Computed properties of LuIn4 (P21/m)

This crystal was modelled from YGa4 (P21/m; itself a constructed crystal) by replacing Ga by In, then replacing Y by Lu.

Method
PBEsol: plane-wave DFT (our DFT code), gave the structure
HSE06: hybrid DFT (our DFT code), at the PBEsol geometry
r2SCAN: meta-GGA DFT (VASP), at the PBEsol geometry
HSEsol: hybrid DFT (our DFT code), at the PBEsol geometry

Computing times, on virtual CPUs of a shared AMD EPYC server
Method | k-points | One run
PBEsol (our DFT code) | 8×7×3 | 64 s on 1 CPU
r2SCAN (VASP) | 8×7×3 | not given
TM (VASP) | 8×7×3 | not given
HSE06 (our DFT code) | 8×7×3 | 1.7 min on 8 CPUs
HSEsol (our DFT code) | 8×7×3 | 74 s on 8 CPUs
One run is the wall time to compute the 10-atom cell from scratch, at fixed geometry with those k-points, plus any analysis of its bands, orbitals and charges, which differs between methods.

HSE06 tends to make a metal's bands too wide and its moments too large, so a GGA is often nearer to measurement. HSEsol tends to make a metal's bands too wide and its moments too large, so a GGA is often nearer to measurement. HSEsol is HSE06's screened hybrid on PBEsol in place of PBE. The density of states is a broadened average over interpolated bands, and can be 20% or more from the value at the Fermi level itself.

Structure
The crystal is monoclinic (P21/m). Its primitive cell in POSCAR format:
LuIn4
1.0
4.4156 0 0.0397
0 4.4849 0
-2.0874 0 11.9379
In Lu
8 2
Direct
0.1651 0.25 0.8089
0.8349 0.75 0.1911
0.751 0.25 0.0014
0.249 0.75 0.9986
0.936 0.25 0.4028
0.064 0.75 0.5972
0.5744 0.25 0.6059
0.4256 0.75 0.3941
0.34 0.25 0.2042
0.66 0.75 0.7958

Properties
Property | Method and value
Formation energy (eV/atom) | PBEsol gives −0.249
Volume per atom (Å³) | PBEsol gives 23.68
Density of states at E_F (states/eV per atom) | PBEsol gives 0.48, HSE06 gives 0.38, r2SCAN gives 0.41, HSEsol gives 0.38
Highest phonon at Γ (cm⁻¹) | PBEsol gives 138

It has no band gap in PBEsol, and the states at the Fermi level are mainly In p and Lu d. It has none in HSE06 or HSEsol either. Local-orbital rev-vdW-DF2 in the program CP2K has no result, as its relaxation didn't settle in 14 steps. The machine-learned potential MACE-MPA-0 has no result, as it relaxes the crystal to another structure.

Stability
At 0 K, PBEsol finds almost no stiffness against one strain.